Relaxed point defects in Sn4ZrLuGaO13 (C2/m)

Each is one defect in a periodic cell, named by the atoms that it adds and removes. Nearby atoms may have rearranged, and its site needn't be the most stable one. Unless it was free, the lattice is the bulk crystal's, which may come from another functional.

O in place of one Zr atom (Ga6Lu6O79Sn24Zr5, charge -1, atomic moments summing to 0.9 μB), loosely relaxed in r2SCAN:
120
Lattice="0 -9.6457 0 -3.5717 -4.8229 -12.3553 12.915 -4.8229 0.0532" pbc="T T T"
Sn 9.328 -16.082 -12.27
Sn 9.319 -12.865 -12.294
O 0.429 -12.868 -11.887
O 0.419 -9.659 -11.879
O 0.416 -6.435 -11.879
O 7.355 -16.061 -11.561
O 7.348 -12.885 -11.575
O 7.369 -9.652 -11.526
O -2.999 -12.894 -11.152
O -2.976 -9.642 -11.187
O -2.994 -6.417 -11.183
Ga 0.676 -14.471 -10.964
Ga 0.677 -11.267 -10.957
Ga 0.721 -8.05 -10.984
Sn 6.207 -14.473 -10.885
Sn 6.205 -11.255 -10.898
Sn 6.22 -8.045 -10.876
O 4.927 -16.064 -10.453
O 4.91 -12.884 -10.475
O 2.436 -11.256 -10.357
O 4.948 -9.65 -10.429
O 2.463 -8.046 -10.364
O 2.427 -14.477 -10.346
O -0.595 -11.315 -9.59
O -0.543 -8.06 -9.609
O -0.6 -4.826 -9.597
Sn 3.266 -12.863 -9.258
Lu -2.175 -9.675 -9.173
Sn 3.289 -9.652 -9.24
Lu -2.096 -6.515 -9.241
Sn 3.28 -6.433 -9.246
Lu -2.219 -12.885 -9.129
O 6.986 -11.489 -9.122
O 7.029 -7.883 -9.102
O 7.021 -14.49 -9.029
O 9.537 -16.091 -8.589
O 9.556 -12.86 -8.578
O 1.494 -12.875 -8.226
O 9.559 -9.799 -8.22
O 1.502 -9.663 -8.238
O 1.506 -6.438 -8.231
O 3.936 -14.461 -8.13
O 3.92 -11.268 -8.136
O 3.918 -8.035 -8.129
Zr 7.607 -12.872 -7.924
Zr 7.637 -16.226 -7.798
Sn 0.307 -11.271 -7.595
Sn 0.331 -8.056 -7.592
Sn 0.313 -4.837 -7.594
O 8.381 -9.926 -7.447
O -0.935 -12.883 -7.304
O -0.917 -9.656 -7.314
O -0.914 -6.451 -7.327
O 5.896 -12.844 -6.657
O 8.431 -11.137 -6.684
O 5.847 -6.414 -6.674
O 8.217 -14.464 -6.606
O 5.867 -9.64 -6.579
O 8.327 -7.91 -6.467
Sn 4.682 -14.456 -6.158
Sn 4.713 -11.212 -6.177
Sn 4.711 -8.065 -6.165
O 1.106 -11.258 -5.74
O 1.112 -8.033 -5.736
O 1.135 -4.821 -5.748
O 3.499 -12.838 -5.633
O 3.427 -9.639 -5.625
O 3.491 -6.435 -5.623
O 10.26 -12.812 -4.992
O 10.29 -6.392 -4.958
O 10.296 -9.624 -4.945
Sn 9.017 -14.443 -4.778
Sn 9.065 -11.204 -4.628
Sn 9.058 -8.009 -4.647
Zr 1.673 -9.646 -4.519
Zr 1.683 -6.432 -4.526
Zr 1.679 -3.211 -4.531
O 7.806 -12.8 -4.17
O 5.392 -4.81 -4.177
O 5.355 -11.243 -4.146
O 7.844 -9.634 -4.06
O 5.377 -8.015 -4.149
O 7.849 -6.393 -4.033
O -0.191 -9.631 -3.717
O -0.184 -6.42 -3.733
O -0.178 -3.197 -3.722
O 2.31 -11.256 -3.314
O 2.31 -8.034 -3.311
O 2.314 -4.819 -3.315
Lu 11.499 -12.85 -3.098
Sn 6.059 -12.842 -3.08
Sn 6.056 -9.633 -3.077
Lu 11.527 -9.629 -3.074
Sn 6.063 -6.414 -3.062
Lu 11.494 -6.409 -3.099
O 9.876 -14.427 -2.724
O 9.895 -11.241 -2.664
O 9.898 -8.03 -2.669
O 6.866 -11.25 -1.955
O 6.858 -4.787 -1.957
O 4.353 -9.645 -1.903
O 6.857 -8.03 -1.943
O 4.35 -6.421 -1.905
O 4.351 -3.218 -1.9
Sn 3.104 -11.254 -1.437
Sn 3.107 -8.038 -1.434
Sn 3.094 -4.823 -1.428
Ga 8.625 -4.81 -1.353
Ga 8.614 -11.252 -1.302
Ga 8.613 -8.033 -1.316
O 12.345 -12.854 -1.103
O 12.371 -9.656 -1.106
O 12.333 -6.433 -1.105
O 1.934 -9.646 -0.844
O 1.937 -6.439 -0.827
O 1.932 -3.21 -0.837
O 8.866 -12.864 -0.414
O 8.848 -9.642 -0.421
O 8.86 -6.413 -0.435
Sn 12.891 -4.824 0.049

O in place of one Zr atom (Ga6Lu6O79Sn24Zr5, charge -3, atomic moments summing to 0.9 μB), loosely relaxed in r2SCAN:
120
Lattice="0 -9.6457 0 -3.5717 -4.8229 -12.3553 12.915 -4.8229 0.0532" pbc="T T T"
Sn 9.33 -16.075 -12.297
Sn 9.33 -12.862 -12.296
Sn 9.341 -9.646 -12.284
O 0.432 -12.864 -11.9
O 0.417 -9.646 -11.889
O 0.433 -6.429 -11.901
O 7.371 -16.058 -11.558
O 7.371 -12.881 -11.558
O 7.389 -9.646 -11.51
O -2.914 -12.852 -11.222
O -2.943 -9.646 -11.222
O -2.914 -6.44 -11.22
Ga 0.671 -14.47 -10.969
Ga 0.693 -11.257 -10.976
Ga 0.692 -8.035 -10.976
Sn 6.22 -11.257 -10.877
Sn 6.22 -8.036 -10.877
Sn 6.238 -14.47 -10.822
O 4.901 -16.055 -10.486
O 4.902 -12.883 -10.486
O 4.933 -9.646 -10.46
O 2.424 -14.47 -10.362
O 2.446 -11.25 -10.372
O 2.445 -8.044 -10.372
O -0.562 -11.278 -9.607
O -0.562 -8.014 -9.607
O -0.58 -4.824 -9.598
Sn 3.279 -12.863 -9.26
Sn 3.278 -6.43 -9.261
Lu -2.208 -12.836 -9.158
Lu -2.188 -9.647 -9.195
Sn 3.298 -9.647 -9.246
Lu -2.209 -6.457 -9.156
O 6.945 -11.445 -9.088
O 9.167 -9.646 -9.081
O 6.945 -7.847 -9.089
O 6.999 -14.469 -8.981
O 9.538 -16.062 -8.606
O 9.538 -12.877 -8.609
O 1.508 -12.864 -8.238
O 1.507 -9.647 -8.247
O 1.508 -6.43 -8.238
O 3.899 -14.47 -8.125
O 3.896 -11.263 -8.131
O 3.896 -8.031 -8.131
Zr 7.636 -16.214 -7.771
Zr 7.636 -12.725 -7.772
O 9.83 -9.644 -7.84
Sn 0.32 -11.253 -7.612
Sn 0.32 -8.041 -7.613
Sn 0.309 -4.824 -7.616
O -0.906 -12.852 -7.315
O -0.913 -9.647 -7.333
O -0.905 -6.442 -7.314
O 5.807 -12.877 -6.657
O 5.807 -6.415 -6.657
O 8.18 -14.469 -6.565
O 5.835 -9.646 -6.584
O 8.238 -11.404 -6.47
O 8.235 -7.889 -6.468
Sn 4.714 -11.22 -6.159
Sn 4.715 -8.072 -6.159
Sn 4.655 -4.823 -6.144
O 1.121 -4.824 -5.759
O 1.098 -11.254 -5.746
O 1.098 -8.038 -5.746
O 3.467 -12.842 -5.61
O 3.415 -9.646 -5.601
O 3.468 -6.451 -5.609
O 10.296 -12.877 -4.941
O 10.297 -9.645 -4.946
O 10.296 -6.414 -4.941
Sn 9.017 -14.468 -4.769
Sn 9.036 -11.251 -4.716
Sn 9.036 -8.039 -4.716
Zr 1.653 -9.646 -4.519
Zr 1.653 -6.435 -4.531
Zr 1.653 -3.212 -4.531
O 5.386 -4.823 -4.151
O 5.38 -11.266 -4.13
O 5.381 -8.025 -4.13
O 7.873 -12.881 -3.966
O 7.877 -9.646 -3.979
O 7.873 -6.409 -3.965
O -0.192 -9.646 -3.698
O -0.188 -6.432 -3.714
O -0.188 -3.212 -3.714
O 2.305 -11.26 -3.32
O 2.305 -8.033 -3.319
O 2.314 -4.824 -3.331
Lu 11.477 -12.865 -3.082
Sn 6.078 -9.646 -3.065
Lu 11.488 -9.645 -3.086
Lu 11.477 -6.425 -3.081
Sn 6.079 -12.863 -3.045
Sn 6.079 -6.428 -3.045
O 9.907 -14.468 -2.669
O 9.901 -11.251 -2.671
O 9.901 -8.04 -2.671
O 6.845 -11.251 -1.896
O 4.35 -9.646 -1.917
O 6.845 -8.04 -1.896
O 4.352 -6.427 -1.902
O 6.825 -4.822 -1.878
O 4.351 -3.22 -1.903
Sn 3.105 -11.254 -1.447
Sn 3.105 -8.038 -1.447
Sn 3.097 -4.823 -1.446
Ga 8.625 -11.245 -1.316
Ga 8.625 -8.047 -1.316
Ga 8.619 -4.823 -1.344
O 12.342 -12.865 -1.096
O 12.37 -9.645 -1.119
O 12.342 -6.426 -1.096
O 1.943 -9.646 -0.864
O 1.939 -6.431 -0.867
O 1.939 -3.215 -0.867
O 8.877 -12.865 -0.421
O 8.885 -9.646 -0.408
O 8.877 -6.428 -0.421

O in place of one Sn atom (Ga6Lu6O79Sn23Zr6, charge -2), loosely relaxed in r2SCAN:
120
Lattice="0 -9.6457 0 -3.5717 -4.8229 -12.3553 12.915 -4.8229 0.0532" pbc="T T T"
O 0.462 -12.864 -11.921
O 0.487 -9.645 -11.925
O 0.465 -6.428 -11.922
O 7.402 -16.084 -11.485
O 7.405 -12.851 -11.48
O 7.401 -9.646 -11.452
O -2.97 -12.877 -11.239
O -2.957 -9.649 -11.223
O -2.969 -6.415 -11.235
Ga 0.729 -14.469 -11.001
Ga 0.726 -11.254 -11.003
Ga 0.724 -8.037 -11.002
Sn 6.236 -14.467 -10.898
Sn 6.221 -11.259 -10.876
Sn 6.222 -8.032 -10.877
O 4.984 -16.063 -10.37
O 2.479 -14.469 -10.361
O 4.986 -12.873 -10.366
O 2.476 -11.262 -10.362
O 4.977 -9.645 -10.38
O 2.476 -8.031 -10.362
O -0.539 -11.258 -9.639
O -0.54 -8.035 -9.638
O -0.532 -4.825 -9.631
Lu -2.167 -12.867 -9.245
Sn 3.286 -12.865 -9.23
Lu -2.177 -9.647 -9.201
Sn 3.281 -9.646 -9.244
Lu -2.17 -6.426 -9.24
Sn 3.286 -6.428 -9.23
O 7.028 -14.466 -9.039
O 7.012 -11.237 -8.996
O 7.011 -8.051 -8.999
O 9.534 -16.096 -8.618
O 9.533 -12.845 -8.618
O 9.534 -9.644 -8.579
O 1.507 -12.867 -8.234
O 1.512 -9.647 -8.249
O 1.506 -6.427 -8.235
O 3.919 -14.469 -8.099
O 3.914 -11.251 -8.11
O 3.915 -8.041 -8.111
Zr 7.655 -9.643 -7.819
Zr 7.695 -16.022 -7.735
Zr 7.697 -12.915 -7.729
Sn 0.313 -11.255 -7.632
Sn 0.312 -8.039 -7.631
Sn 0.298 -4.824 -7.623
O -0.91 -9.648 -7.367
O -0.934 -12.857 -7.347
O -0.934 -6.438 -7.344
O 8.116 -14.471 -6.658
O 5.823 -12.845 -6.686
O 5.841 -9.645 -6.687
O 5.823 -6.445 -6.686
O 8.217 -11.243 -6.549
O 8.211 -8.04 -6.545
Sn 4.654 -11.252 -6.133
Sn 4.654 -8.037 -6.132
Sn 4.676 -4.823 -6.119
O 1.118 -11.247 -5.776
O 1.118 -8.048 -5.776
O 1.085 -4.825 -5.761
O 3.459 -12.868 -5.605
O 3.469 -9.645 -5.609
O 3.457 -6.423 -5.606
O 10.365 -15.798 -5.134
O 10.368 -13.187 -5.149
O 10.2 -9.643 -4.982
Sn 8.938 -11.274 -4.678
Sn 8.959 -7.984 -4.683
O 9.78 -14.471 -4.592
Zr 1.615 -9.647 -4.515
Zr 1.599 -6.44 -4.526
Zr 1.603 -3.21 -4.527
O 5.4 -11.252 -4.179
O 5.4 -8.031 -4.178
O 5.436 -4.824 -4.174
O 7.804 -9.631 -4.04
O 7.943 -12.738 -3.819
O 7.958 -6.559 -3.755
O -0.258 -6.483 -3.775
O -0.254 -3.175 -3.774
O -0.185 -9.65 -3.699
O 2.289 -11.267 -3.336
O 2.29 -8.028 -3.337
O 2.253 -4.825 -3.326
Sn 6.125 -12.857 -3.059
Lu 11.355 -12.94 -3.095
Lu 11.487 -9.651 -3.122
Sn 6.12 -6.43 -3.05
Lu 11.368 -6.367 -3.079
Sn 6.044 -9.642 -3.042
O 9.902 -11.244 -2.701
O 9.914 -8.058 -2.695
O 10.244 -14.475 -2.066
O 4.307 -9.646 -1.955
O 4.354 -6.434 -1.957
O 4.355 -3.211 -1.963
O 6.836 -4.816 -1.878
O 6.78 -11.202 -1.848
O 6.765 -8.092 -1.832
Sn 3.101 -11.259 -1.463
Sn 3.1 -8.034 -1.462
Sn 3.139 -4.822 -1.477
Ga 8.58 -11.261 -1.353
Ga 8.574 -8.023 -1.371
Ga 8.619 -4.826 -1.319
O 12.395 -12.823 -1.16
O 12.403 -6.473 -1.155
O 12.338 -9.646 -1.127
O 1.941 -9.647 -0.869
O 1.971 -6.416 -0.85
O 1.973 -3.23 -0.847
O 8.776 -12.824 -0.352
O 8.908 -9.641 -0.441
O 8.772 -6.47 -0.351
Sn 12.879 -14.469 -0.016
Sn 0.009 -6.431 -0.025
Sn 0.011 -3.218 -0.018

O in place of one Sn atom (Ga6Lu6O79Sn23Zr6, charge -4), loosely relaxed in r2SCAN:
120
Lattice="0 -9.6457 0 -3.5717 -4.8229 -12.3553 12.915 -4.8229 0.0532" pbc="T T T"
O 0.465 -12.862 -11.925
O 0.481 -9.65 -11.925
O 0.463 -6.438 -11.927
O 7.388 -16.091 -11.463
O 7.385 -12.864 -11.467
O 7.386 -9.655 -11.446
O -2.964 -12.895 -11.265
O -2.97 -6.423 -11.277
O -2.96 -9.645 -11.247
Ga 0.724 -14.473 -11.019
Ga 0.712 -11.256 -10.999
Ga 0.714 -8.044 -11.002
Sn 6.225 -14.477 -10.873
Sn 6.206 -11.263 -10.877
Sn 6.211 -8.045 -10.872
O 4.967 -16.078 -10.35
O 2.465 -14.475 -10.356
O 2.461 -11.262 -10.355
O 2.461 -8.041 -10.354
O 4.969 -12.876 -10.344
O 4.96 -9.651 -10.349
O -0.538 -4.831 -9.662
O -0.558 -11.254 -9.646
O -0.554 -8.047 -9.648
Lu -2.189 -12.878 -9.267
Lu -2.188 -6.43 -9.278
Sn 3.275 -12.867 -9.22
Lu -2.212 -9.65 -9.215
Sn 3.263 -9.652 -9.222
Sn 3.277 -6.436 -9.221
O 7.008 -14.48 -9.014
O 6.991 -11.26 -9.005
O 6.994 -8.049 -9
O 9.512 -16.108 -8.646
O 9.516 -12.84 -8.635
O 9.517 -9.657 -8.602
O 1.499 -12.859 -8.231
O 1.485 -9.654 -8.234
O 1.5 -6.441 -8.234
O 3.898 -14.474 -8.093
O 3.896 -11.257 -8.099
O 3.895 -8.045 -8.099
Zr 7.639 -9.656 -7.809
Zr 7.701 -16.041 -7.693
Zr 7.692 -12.917 -7.71
Sn 0.265 -11.261 -7.608
Sn 0.273 -8.042 -7.616
Sn 0.298 -4.828 -7.637
O -0.939 -12.886 -7.408
O -0.947 -9.648 -7.384
O -0.939 -6.42 -7.406
O 5.807 -12.859 -6.688
O 5.807 -9.652 -6.704
O 5.809 -6.442 -6.684
O 8.139 -14.473 -6.647
O 8.131 -11.242 -6.554
O 8.128 -8.081 -6.56
Sn 4.648 -11.259 -6.119
Sn 4.648 -8.042 -6.117
Sn 4.661 -4.826 -6.106
O 1.064 -11.249 -5.753
O 1.075 -8.044 -5.762
O 1.054 -4.818 -5.758
O 3.449 -12.868 -5.617
O 3.457 -9.65 -5.622
O 3.447 -6.427 -5.623
O 10.568 -12.456 -5.202
O 10.528 -6.892 -5.117
O 10.2 -9.714 -4.968
O 10.373 -13.885 -4.806
Sn 8.963 -11.288 -4.684
Sn 9.017 -8.021 -4.71
Zr 1.604 -9.644 -4.489
Zr 1.58 -6.435 -4.507
Zr 1.583 -3.212 -4.498
O 5.396 -11.254 -4.17
O 5.379 -8.045 -4.164
O 5.429 -4.827 -4.169
O 7.804 -9.643 -4.045
O 7.939 -12.735 -3.805
O 7.951 -6.589 -3.788
O -0.164 -6.428 -3.633
O -0.144 -3.174 -3.591
O -0.068 -9.626 -3.536
O 2.364 -11.267 -3.368
O 2.354 -8.019 -3.363
O 2.331 -4.827 -3.356
Lu 11.304 -6.313 -3.294
Lu 11.324 -12.908 -3.156
Sn 6.137 -12.863 -3.054
Lu 11.443 -9.615 -3.146
Sn 6.147 -6.441 -3.055
Sn 6.069 -9.646 -3.033
O 9.899 -11.217 -2.609
O 9.93 -8.078 -2.583
O 10.206 -14.493 -2.149
O 4.33 -9.651 -1.935
O 4.376 -6.438 -1.943
O 6.824 -4.823 -1.867
O 4.373 -3.215 -1.943
O 6.773 -11.208 -1.825
O 6.771 -8.099 -1.813
Sn 3.105 -11.264 -1.476
Sn 3.11 -8.036 -1.476
Sn 3.149 -4.829 -1.49
Ga 8.626 -4.835 -1.35
Ga 8.58 -11.264 -1.321
Ga 8.588 -8.034 -1.336
O 12.338 -6.479 -1.178
O 12.347 -12.828 -1.148
O 12.302 -9.668 -1.118
O 1.949 -9.651 -0.887
O 1.974 -6.422 -0.865
O 1.972 -3.237 -0.874
O 8.832 -9.652 -0.36
O 8.756 -12.849 -0.333
O 8.736 -6.457 -0.323
Sn 12.849 -14.485 -0.078
Sn 12.89 -8.042 -0.022
Sn -0.01 -6.443 -0.043

O in place of one Sn atom (Ga6Lu6O79Sn23Zr6, charge -6), loosely relaxed in r2SCAN:
120
Lattice="0 -9.6457 0 -3.5717 -4.8229 -12.3553 12.915 -4.8229 0.0532" pbc="T T T"
O 0.516 -12.802 -11.957
O 0.351 -9.626 -11.958
O 0.814 -6.354 -12.019
O 6.868 -9.61 -11.874
O -1.594 -7.127 -11.778
O 7.338 -16.023 -11.387
O 7.33 -12.818 -11.427
O -3.105 -9.355 -11.285
Ga 0.743 -14.416 -11.05
Ga 0.508 -7.949 -11.074
Ga 0.684 -11.221 -10.997
O -2.51 -11.709 -10.887
Sn 6.196 -11.225 -10.878
Sn 6.187 -8.012 -10.865
Sn 6.22 -14.423 -10.83
O 2.485 -14.431 -10.35
O 2.448 -11.241 -10.356
O 9.706 -9.809 -10.442
O 4.945 -16.051 -10.318
O 4.955 -12.844 -10.296
O 4.906 -9.626 -10.266
O 2.332 -8.047 -10.319
O -0.549 -8.175 -9.586
O -0.452 -4.881 -9.639
O -0.403 -11.302 -9.53
Lu -2.204 -6.457 -9.502
Lu -2.279 -13.107 -9.384
Lu -2.183 -9.896 -9.439
Sn 3.236 -12.856 -9.191
Sn 3.181 -9.633 -9.207
Sn 3.197 -6.437 -9.237
O 7.075 -11.242 -9.007
O 7.115 -8.071 -9.022
O 7.019 -14.503 -8.947
O 9.526 -12.951 -8.704
O 9.567 -16.185 -8.353
O 1.509 -12.899 -8.157
O 1.49 -6.458 -8.158
O 3.892 -14.486 -8.1
O 3.887 -11.25 -8.091
O 1.505 -9.686 -8.094
O 3.917 -8.03 -8.126
O 9.724 -9.783 -7.945
Zr 7.72 -16.097 -7.764
Zr 7.756 -12.882 -7.832
Zr 7.835 -9.678 -7.811
Sn 0.198 -8.1 -7.655
Sn 0.24 -4.859 -7.6
Sn 0.25 -11.318 -7.55
O -0.982 -12.917 -7.362
O -1.009 -9.717 -7.357
O -0.986 -6.481 -7.415
O 5.819 -12.895 -6.752
O 5.881 -9.671 -6.706
O 5.855 -6.416 -6.682
O 8.219 -14.453 -6.523
O 8.114 -11.354 -6.494
O 8.09 -8.041 -6.479
Sn 4.689 -11.271 -6.166
Sn 4.708 -8.054 -6.188
Sn 4.645 -4.827 -6.147
O 1.065 -8.08 -5.816
O 1.118 -11.321 -5.702
O 3.477 -6.466 -5.7
O 1.089 -4.768 -5.744
O 3.487 -12.858 -5.56
O 3.513 -9.646 -5.632
O 10.247 -9.656 -4.971
O 10.267 -6.432 -4.955
O 10.277 -12.859 -4.933
Sn 9.05 -14.459 -4.666
Sn 9.022 -11.268 -4.7
Sn 9.033 -8.043 -4.708
Zr 1.605 -6.446 -4.666
Zr 1.647 -9.659 -4.561
Zr 1.705 -3.214 -4.29
O 5.452 -11.29 -4.22
O 5.443 -8.006 -4.228
O 5.433 -4.821 -4.17
O 7.83 -12.87 -4.055
O 7.823 -9.651 -4.076
O 7.848 -6.424 -4.09
O -0.225 -6.435 -3.809
O -0.231 -3.219 -3.782
O -0.188 -9.642 -3.726
O 2.51 -4.977 -3.538
O 2.395 -11.135 -3.356
O 2.329 -8.012 -3.442
Lu 11.494 -9.66 -3.104
Sn 6.024 -9.646 -3.11
Sn 6.122 -6.42 -3.051
Sn 6.083 -12.865 -3.01
Lu 11.535 -12.868 -2.959
Lu 11.509 -6.416 -3.024
O 9.843 -11.239 -2.697
O 9.851 -8.045 -2.706
O 9.885 -14.465 -2.639
O 6.843 -11.216 -1.964
O 4.365 -9.631 -1.993
O 6.861 -8.061 -1.977
O 4.423 -6.443 -1.942
O 6.95 -4.82 -1.927
O 4.354 -3.201 -1.905
O 1.753 -3.335 -1.709
Sn 3.141 -4.849 -1.585
Sn 3.086 -8.034 -1.523
Sn 2.939 -11.234 -1.27
Ga 8.588 -11.208 -1.333
Ga 8.606 -8.05 -1.334
O 12.173 -12.541 -1.082
O 12.239 -9.568 -1.143
O 12.18 -6.518 -1.106
O 1.929 -6.376 -1.076
Ga 8.78 -4.802 -1.126
O 2.013 -9.533 -0.851
O 8.829 -9.629 -0.378
O 8.66 -6.506 -0.351
O 8.661 -12.745 -0.345
Sn 0.16 -3.085 -0.203
Sn 12.895 -11.127 0.02

O in place of one Sn atom (Ga6Lu6O79Sn23Zr6, charge -1, atomic moments summing to 0.9 μB), loosely relaxed in r2SCAN:
120
Lattice="0 -9.6457 0 -3.5717 -4.8229 -12.3553 12.915 -4.8229 0.0532" pbc="T T T"
Sn -3.559 -11.244 -12.346
Sn -3.555 -8.048 -12.337
Sn -3.562 -4.823 -12.334
O 0.448 -12.861 -11.903
O 0.47 -9.644 -11.91
O 0.453 -6.429 -11.905
O 7.403 -16.082 -11.48
O 7.404 -12.853 -11.476
O 7.407 -9.646 -11.461
O -2.948 -12.856 -11.199
O -2.957 -9.648 -11.199
O -2.944 -6.434 -11.191
Ga 0.72 -14.468 -10.987
Ga 0.722 -11.252 -10.991
Ga 0.722 -8.037 -10.991
Sn 6.228 -14.466 -10.903
Sn 6.22 -11.254 -10.883
Sn 6.221 -8.036 -10.887
O 4.975 -16.07 -10.403
O 2.474 -14.469 -10.359
O 4.974 -12.865 -10.401
O 2.474 -11.258 -10.361
O 4.974 -9.644 -10.402
O 2.475 -8.033 -10.361
O -0.53 -11.256 -9.615
O -0.53 -8.033 -9.615
O -0.529 -4.824 -9.604
Lu -2.156 -12.858 -9.194
Sn 3.287 -12.863 -9.236
Lu -2.161 -9.643 -9.186
Sn 3.285 -9.645 -9.248
Lu -2.157 -6.429 -9.187
Sn 3.289 -6.429 -9.236
O 7.012 -14.461 -9.048
O 7.007 -11.228 -9.005
O 7.005 -8.054 -9.01
O 9.54 -16.081 -8.591
O 9.542 -12.852 -8.581
O 9.53 -9.641 -8.583
O 1.52 -12.866 -8.22
O 1.526 -9.648 -8.231
O 1.52 -6.427 -8.221
O 3.938 -14.468 -8.116
O 3.929 -11.25 -8.121
O 3.929 -8.041 -8.12
Zr 7.673 -16.026 -7.761
Zr 7.676 -12.901 -7.751
Zr 7.652 -9.636 -7.83
Sn 0.33 -11.255 -7.618
Sn 0.333 -8.041 -7.62
Sn 0.315 -4.825 -7.609
O -0.918 -12.856 -7.314
O -0.9 -9.648 -7.345
O -0.916 -6.442 -7.309
O 8.09 -14.467 -6.693
O 5.824 -12.837 -6.682
O 5.852 -9.642 -6.675
O 5.823 -6.447 -6.683
O 8.247 -11.241 -6.559
O 8.236 -8.031 -6.561
Sn 4.65 -11.246 -6.138
Sn 4.651 -8.038 -6.134
Sn 4.676 -4.82 -6.132
O 1.118 -11.242 -5.754
O 1.117 -8.051 -5.755
O 1.103 -4.823 -5.75
O 3.458 -12.864 -5.615
O 3.463 -9.644 -5.615
O 3.454 -6.422 -5.617
O 10.421 -15.781 -5.077
O 10.45 -13.467 -5.081
O 9.685 -14.575 -4.979
O 10.16 -9.628 -4.968
Sn 8.842 -11.188 -4.653
Sn 8.91 -7.998 -4.672
Zr 1.625 -9.646 -4.502
Zr 1.621 -6.435 -4.525
Zr 1.625 -3.212 -4.524
O 5.375 -11.237 -4.171
O 5.353 -8.034 -4.161
O 5.403 -4.817 -4.176
O 7.905 -12.756 -3.963
O 7.744 -9.593 -4.041
O 7.895 -6.519 -3.9
O -0.267 -6.469 -3.799
O -0.252 -3.192 -3.783
O -0.171 -9.652 -3.647
O 2.291 -11.266 -3.319
O 2.287 -8.023 -3.318
O 2.261 -4.825 -3.317
Sn 6.118 -12.85 -3.088
Lu 11.486 -9.649 -3.122
Sn 6.103 -6.427 -3.071
Lu 11.445 -12.907 -2.991
Sn 6.004 -9.632 -3.024
Lu 11.46 -6.402 -2.974
O 9.881 -11.261 -2.74
O 9.892 -8.035 -2.718
O 10.139 -14.477 -2.353
O 4.359 -3.208 -1.951
O 6.808 -11.207 -1.883
O 4.3 -9.643 -1.914
O 6.786 -8.073 -1.854
O 4.354 -6.428 -1.941
O 6.844 -4.807 -1.919
Sn 3.135 -4.818 -1.464
Sn 3.096 -11.262 -1.442
Sn 3.092 -8.025 -1.441
Ga 8.579 -8.024 -1.354
Ga 8.629 -4.824 -1.382
Ga 8.589 -11.259 -1.346
O 12.379 -12.845 -1.092
O 12.327 -9.645 -1.113
O 12.391 -6.45 -1.078
O 1.936 -9.644 -0.847
O 1.953 -6.412 -0.847
O 1.956 -3.229 -0.844
O 8.916 -9.643 -0.45
O 8.845 -12.839 -0.402
O 8.837 -6.449 -0.397
